Relaxed structures: Al0.5Ga0.5N/AlN on AlN(10−10)

Each layer is strained to the substrate's lattice, and an alloy is one quasirandom cell.

A superlattice of the two layers (Al48Ga16N64), relaxed in r2SCAN:
128
Lattice="9.94 0 0 0 6.204 0 0 0 21.7446" pbc="T T T"
N 0.701 1.555 0.926
Al 3.7 1.558 0.928
N 5.584 1.593 0.885
Ga 8.699 1.565 0.909
Ga 3.704 4.646 0.918
N 5.641 4.613 0.88
Ga 8.698 4.64 0.908
N 0.706 4.651 0.918
Ga 6.178 0.005 1.82
N 8.105 0.001 1.839
Al 1.239 3.105 1.847
Al 6.187 3.098 1.829
Al 1.25 6.203 1.833
N 3.126 0.034 1.865
N 3.11 3.068 1.877
N 8.067 3.1 1.893
N 0.633 3.144 3.634
N 5.572 3.106 3.601
N 0.703 6.165 3.633
N 5.557 6.201 3.643
Al 3.705 3.11 3.662
Al 8.696 3.107 3.659
Al 3.689 6.196 3.664
Ga 8.712 6.198 3.661
Ga 1.241 1.56 4.581
N 3.169 1.556 4.558
Ga 6.189 1.555 4.57
N 8.13 1.583 4.576
Al 1.249 4.646 4.585
N 3.13 4.647 4.596
Ga 6.181 4.649 4.585
N 8.114 4.619 4.583
N 0.694 1.55 6.444
Ga 3.705 1.545 6.422
N 5.635 1.516 6.42
Ga 8.695 1.542 6.424
N 0.711 4.655 6.399
Al 3.688 4.657 6.412
N 5.565 4.69 6.419
Ga 8.71 4.659 6.418
Al 1.251 3.107 7.33
Ga 6.179 3.112 7.342
Al 1.24 6.199 7.338
Al 6.189 6.195 7.337
N 3.122 3.138 7.363
N 8.104 3.107 7.358
N 3.106 6.166 7.369
N 8.066 6.196 7.393
N 0.63 0.034 9.121
N 5.571 0.002 9.105
N 0.703 3.07 9.127
Al 3.7 0 9.155
Al 8.692 0.001 9.165
Al 3.683 3.1 9.164
N 5.555 3.099 9.165
Ga 8.71 3.1 9.182
Al 1.235 1.541 10.07
N 3.12 1.543 10.076
Ga 6.188 1.541 10.087
N 8.128 1.512 10.11
Ga 1.241 4.664 10.081
N 3.18 4.659 10.089
Ga 6.186 4.662 10.087
N 8.133 4.69 10.11
N 0.642 1.55 11.871
Al 3.692 1.548 11.879
N 5.581 1.547 11.931
Al 8.687 1.545 11.896
N 0.621 4.653 11.924
Al 3.707 4.654 11.894
N 5.593 4.656 11.938
Al 8.675 4.657 11.903
Al 1.221 0.005 12.791
N 3.11 0 12.785
Al 6.191 0.003 12.806
N 8.086 0.003 12.795
Al 1.221 3.096 12.787
N 3.112 3.101 12.781
Al 6.19 3.098 12.799
N 8.087 3.098 12.783
N 0.631 0.003 14.581
Al 3.702 0 14.577
N 5.598 0 14.591
Al 8.675 0.001 14.583
N 0.63 3.099 14.579
Al 3.703 3.101 14.575
N 5.6 3.101 14.587
Al 8.674 3.101 14.577
Al 1.22 1.551 15.479
N 3.115 1.551 15.473
Al 6.188 1.551 15.48
N 8.085 1.552 15.474
Al 1.219 4.653 15.475
N 3.115 4.652 15.474
Al 6.188 4.653 15.479
N 8.086 4.652 15.473
N 0.631 1.551 17.27
Al 3.704 1.551 17.264
N 5.6 1.551 17.268
Al 8.675 1.551 17.262
N 0.632 4.654 17.27
Al 3.702 4.653 17.268
N 5.599 4.654 17.269
Al 8.675 4.653 17.262
Al 1.219 0.002 18.168
N 3.115 0.003 18.163
Al 6.188 0.001 18.164
N 8.086 0.001 18.155
Al 1.219 3.101 18.166
N 3.114 3.099 18.161
Al 6.189 3.102 18.158
N 8.086 3.102 18.152
Al 8.677 0.003 19.943
Al 3.707 3.097 19.95
N 5.598 3.102 19.944
Al 8.678 3.1 19.937
N 0.631 0.005 19.965
Al 3.707 0.006 19.954
N 5.6 0.001 19.956
N 0.631 3.099 19.962
Al 6.179 1.557 20.848
N 8.072 1.555 20.815
Al 6.192 4.649 20.836
N 3.105 4.653 20.812
N 8.082 4.65 20.809
Al 1.233 1.553 20.863
N 3.125 1.553 20.866
Al 1.223 4.652 20.852
